Relaxed crystal structures

AgCd2GaO4 (I-42m), relaxed in r2SCAN:
{"group": "I-42m", "cell": {"a": 5.178, "c": 8.856}, "sites": [["Ag", "2a", 0, 0, 0], ["Cd", "4d", 0, 0.5, 0.25], ["Ga", "2b", 0, 0, 0.5], ["O", "8i", 0.2083, 0.2083, 0.382]]}

HgCdO2 (C2/m), relaxed in r2SCAN:
{"group": "C2/m", "cell": {"a": 6.021, "b": 3.47, "c": 6.163, "beta": 97.02}, "sites": [["Hg", "2a", 0, 0, 0], ["Cd", "2d", 0, 0.5, 0.5], ["O", "4i", 0.1419, 0, 0.3098]]}

K2CdSnO4 (C2), relaxed in r2SCAN:
{"group": "C2", "cell": {"a": 8.182, "b": 7.789, "c": 6.054, "beta": 132.3}, "sites": [["K", "2a", 0, 0, 0], ["K", "2b", 0, 0.7536, 0.5], ["Cd", "2a", 0, 0.514, 0], ["Sn", "2b", 0, 0.2764, 0.5], ["O", "4c", 0.1678, 0.4191, 0.4422], ["O", "4c", 0.2237, 0.1653, 0.8888]]}

CaCdO2 (P4/mmm), relaxed in r2SCAN:
{"group": "P4/mmm", "cell": {"a": 3.358, "c": 4.737}, "sites": [["Ca", "1a", 0, 0, 0], ["Cd", "1d", 0.5, 0.5, 0.5], ["O", "1b", 0, 0, 0.5], ["O", "1c", 0.5, 0.5, 0]]}

CaCd3O4 (Cmmm), relaxed in r2SCAN:
{"group": "Cmmm", "cell": {"a": 6.653, "b": 9.438, "c": 3.359}, "sites": [["Ca", "2a", 0, 0, 0], ["Cd", "2b", 0.5, 0, 0], ["Cd", "4f", 0.25, 0.25, 0.5], ["O", "4h", 0.2486, 0, 0.5], ["O", "4i", 0, 0.2507, 0]]}

Cd2ZnO3 (Imm2), relaxed in r2SCAN:
{"group": "Imm2", "cell": {"a": 3.421, "b": 10.422, "c": 4.928}, "sites": [["Cd", "4d", 0, 0.3368, 0], ["Zn", "2a", 0, 0, 0.0044], ["O", "2b", 0, 0.5, 0.7161], ["O", "4d", 0, 0.1549, 0.7774]]}

SrCa2CdO4 (Cmmm), relaxed in r2SCAN:
{"group": "Cmmm", "cell": {"a": 6.83, "b": 9.753, "c": 3.452}, "sites": [["Sr", "2a", 0, 0, 0], ["Ca", "4f", 0.25, 0.25, 0.5], ["Cd", "2b", 0.5, 0, 0], ["O", "4h", 0.2591, 0, 0.5], ["O", "4i", 0, 0.2522, 0]]}

MgCdO2 (R-3m), relaxed in r2SCAN:
{"group": "R-3m", "cell": {"a": 3.142, "c": 15.731}, "sites": [["Mg", "3a", 0, 0, 0], ["Cd", "3b", 0, 0, 0.5], ["O", "6c", 0, 0, 0.2604]]}

CaCdO2 (R-3m), relaxed in r2SCAN:
{"group": "R-3m", "cell": {"a": 3.382, "c": 16.149}, "sites": [["Ca", "3a", 0, 0, 0], ["Cd", "3b", 0, 0, 0.5], ["O", "6c", 0, 0, 0.2508]]}

CdZn3O4 (P3m1), relaxed in r2SCAN:
{"group": "P3m1", "cell": {"a": 3.3, "c": 10.89}, "sites": [["Cd", "1a", 0, 0, 0], ["Zn", "1a", 0, 0, 0.495], ["Zn", "1b", "1/3", "2/3", 0.2586], ["Zn", "1b", "1/3", "2/3", 0.7312], ["O", "1a", 0, 0, 0.2026], ["O", "1a", 0, 0, 0.6754], ["O", "1b", "1/3", "2/3", 0.439], ["O", "1b", "1/3", "2/3", 0.9098]]}

Li2CdTiO4 (I-42m), relaxed in r2SCAN:
{"group": "I-42m", "cell": {"a": 4.825, "c": 8.173}, "sites": [["Li", "4d", 0, 0.5, 0.25], ["Cd", "2a", 0, 0, 0], ["Ti", "2b", 0, 0, 0.5], ["O", "8i", 0.2184, 0.2184, 0.3711]]}

Rb2CdSnO4 (I-4), relaxed in r2SCAN:
{"group": "I-4", "cell": {"a": 6.249, "c": 7.976}, "sites": [["Rb", "2a", 0, 0, 0], ["Rb", "2c", 0, 0.5, 0.25], ["Cd", "2b", 0, 0, 0.5], ["Sn", "2d", 0, 0.5, 0.75], ["O", "8g", 0.1474, 0.2748, 0.6229]]}
